Relaxed structures: Fm-3m Xe(110) on F-43m BAs(110)

2 cells of Xe(110) on 3 of BAs(110), with [001] along [1-1-2]; the film is strained by −4.3% and −4.3% in the plane and +5.2% along its normal. The learned potential PET-MAD placed the film on the substrate, for up to three pairs of terminations. DFT then relaxed up to 6 Å on each side of the interface, with the rest of the substrate held and the rest of the film rigid, and the same atoms of each slab alone.

The interface (As42B42Xe18), relaxed in r2SCAN+rVV10:
102
Lattice="3.3803 4.7805 0 -6.7606 4.7805 0 0 0 57.6" pbc="T T F"
As -0.003 1.116 6.587
As -3.384 5.897 6.587
As -0.003 5.897 6.587
B -1.693 2.119 7.114
B -5.073 6.899 7.114
B -1.693 6.899 7.114
As -5.071 3.611 8.429
As -1.69 3.611 8.429
As 1.69 3.611 8.429
B -3.381 4.776 8.413
B -0.001 4.776 8.413
B -3.381 9.556 8.413
As 0.003 1.188 10.115
B -1.688 2.383 10.132
As -3.378 5.969 10.115
As 0.003 5.969 10.115
B -5.068 7.164 10.132
B -1.688 7.164 10.132
B 0 0 11.807
As -5.07 3.585 11.807
As -1.69 3.585 11.807
As 1.69 3.585 11.807
B -3.38 4.78 11.807
B 0 4.78 11.807
As 0 1.195 13.497
B -1.69 2.39 13.497
B 1.69 2.39 13.497
As -3.38 5.976 13.497
As 0 5.976 13.497
B -1.69 7.171 13.497
B 0 0 15.187
As -5.07 3.585 15.187
As -1.69 3.585 15.187
As 1.69 3.585 15.187
B -3.38 4.78 15.187
B 0 4.78 15.187
As 0 1.195 16.877
B -1.69 2.39 16.877
B 1.69 2.39 16.877
As -3.38 5.976 16.877
As 0 5.976 16.877
B -1.69 7.171 16.877
B 0 0 18.568
As -5.07 3.585 18.568
As -1.69 3.585 18.568
As 1.69 3.585 18.568
B -3.38 4.78 18.568
B 0 4.78 18.568
As 0 1.195 20.258
B -1.69 2.39 20.258
B 1.69 2.39 20.258
As -3.38 5.976 20.258
As 0 5.976 20.258
B -1.69 7.171 20.258
B 0 0 21.948
As -5.07 3.585 21.948
As -1.69 3.585 21.948
As 1.69 3.585 21.948
B -3.38 4.78 21.948
B 0 4.78 21.948
As 0 1.195 23.638
B -1.69 2.39 23.638
B 1.69 2.39 23.638
As -3.38 5.976 23.638
As 0 5.976 23.638
B -1.69 7.171 23.638
As -1.691 3.58 25.337
As 1.691 3.581 25.336
B -3.378 4.773 25.315
B 0 4.77 25.315
As -1.688 8.363 25.334
B -3.379 9.553 25.316
As 0.001 1.215 27.022
B -1.689 2.387 27.028
B 1.69 2.389 27.028
As -3.38 5.998 27.018
As 0.001 5.998 27.017
B -1.69 7.168 27.023
B -3.378 4.496 28.335
B 0.001 4.498 28.336
B -3.375 9.272 28.337
As -1.687 3.496 28.873
As 1.691 3.495 28.873
As -1.684 8.269 28.868
Xe 0.012 6.037 32.117
Xe -3.274 8.59 32.549
Xe 0.062 2.588 34.719
Xe -3.277 4.948 34.718
Xe 0.088 6.163 37.045
Xe -3.296 8.552 37.041
Xe 0.084 2.578 39.319
Xe -3.296 4.968 39.319
Xe 0.085 6.163 41.596
Xe -3.296 8.554 41.596
Xe 0.084 2.578 43.873
Xe -3.296 4.968 43.873
Xe 0.076 6.166 46.219
Xe -3.304 8.556 46.219
Xe 0.068 2.582 48.529
Xe -3.312 4.972 48.529
Xe 0.068 6.169 50.924
Xe -3.312 8.559 50.924

The strained slab of Fm-3m Xe(110) alone (Xe18), relaxed in r2SCAN+rVV10:
18
Lattice="3.3803 4.7805 0 -6.7606 4.7805 0 0 0 32" pbc="T T F"
Xe 0.057 6.164 6.671
Xe -3.32 8.556 6.698
Xe 0.071 2.577 9.065
Xe -3.307 4.964 9.071
Xe 0.085 6.16 11.365
Xe -3.293 8.553 11.373
Xe 0.087 2.582 13.723
Xe -3.293 4.972 13.723
Xe 0.087 6.168 16.001
Xe -3.293 8.558 16.001
Xe 0.087 2.582 18.278
Xe -3.293 4.972 18.278
Xe 0.079 6.17 20.623
Xe -3.301 8.56 20.623
Xe 0.071 2.586 22.934
Xe -3.309 4.976 22.934
Xe 0.071 6.173 25.329
Xe -3.31 8.563 25.329
